Relaxed crystal structures

Ti3Re2Cd (P4/mmm), relaxed in rev-vdW-DF2:
{"group": "P4/mmm", "cell": {"a": 3.153, "c": 9.753}, "sites": [["Ti", "1a", 0, 0, 0], ["Ti", "2g", 0, 0, 0.3033], ["Re", "2h", 0.5, 0.5, 0.1614], ["Cd", "1d", 0.5, 0.5, 0.5]]}

Cs2Li2As (R-3m), relaxed in rev-vdW-DF2:
{"group": "R-3m", "cell": {"a": 4.524, "c": 32.866}, "sites": [["Cs", "6c", 0, 0, 0.4279], ["Li", "6c", 0, 0, 0.3248], ["As", "3a", 0, 0, 0]]}

Cs2Li2As (I4/mmm), relaxed in rev-vdW-DF2:
{"group": "I4/mmm", "cell": {"a": 4.765, "c": 20.728}, "sites": [["As", "2a", 0, 0, 0], ["Li", "4c", 0, 0.5, 0], ["Cs", "4e", 0, 0, 0.3599]]}

AgAu5Si (P4/mmm), relaxed in rev-vdW-DF2:
{"group": "P4/mmm", "cell": {"a": 4.193, "c": 7.034}, "sites": [["Ag", "1a", 0, 0, 0], ["Au", "1c", 0.5, 0.5, 0], ["Au", "4i", 0, 0.5, 0.2905], ["Si", "1d", 0.5, 0.5, 0.5]]}

AgAu5Si (P4/mmm), relaxed in r2SCAN+D4:
{"group": "P4/mmm", "cell": {"a": 4.169, "c": 6.996}, "sites": [["Ag", "1a", 0, 0, 0], ["Au", "1c", 0.5, 0.5, 0], ["Au", "4i", 0, 0.5, 0.2914], ["Si", "1d", 0.5, 0.5, 0.5]]}

BaIrIn4 (Pmma), relaxed in rev-vdW-DF2:
{"group": "Pmma", "cell": {"a": 8.687, "b": 4.424, "c": 7.953}, "sites": [["Ba", "2e", 0.25, 0, 0.392], ["Ir", "2e", 0.25, 0, 0.8132], ["In", "2a", 0, 0, 0], ["In", "2f", 0.25, 0.5, 0.0557], ["In", "4j", 0.0678, 0.5, 0.6989]]}

Nd2Cu2Hg (Cmmm), relaxed in rev-vdW-DF2:
{"group": "Cmmm", "cell": {"a": 4.184, "b": 14.404, "c": 3.732}, "sites": [["Nd", "4i", 0, 0.1303, 0], ["Cu", "4j", 0, 0.2969, 0.5], ["Hg", "2c", 0.5, 0, 0.5]]}

Nd2Cu2Hg (P4/mbm), relaxed in rev-vdW-DF2:
{"group": "P4/mbm", "cell": {"a": 7.635, "c": 3.833}, "sites": [["Nd", "4h", 0.1777, 0.6777, 0.5], ["Cu", "4g", 0.3832, 0.8832, 0], ["Hg", "2a", 0, 0, 0]]}

Cs2Li2As (P-3m1), relaxed in rev-vdW-DF2:
{"group": "P-3m1", "cell": {"a": 4.531, "c": 10.952}, "sites": [["As", "1a", 0, 0, 0], ["Cs", "2d", "1/3", "2/3", 0.284], ["Li", "2d", "1/3", "2/3", 0.9746]]}
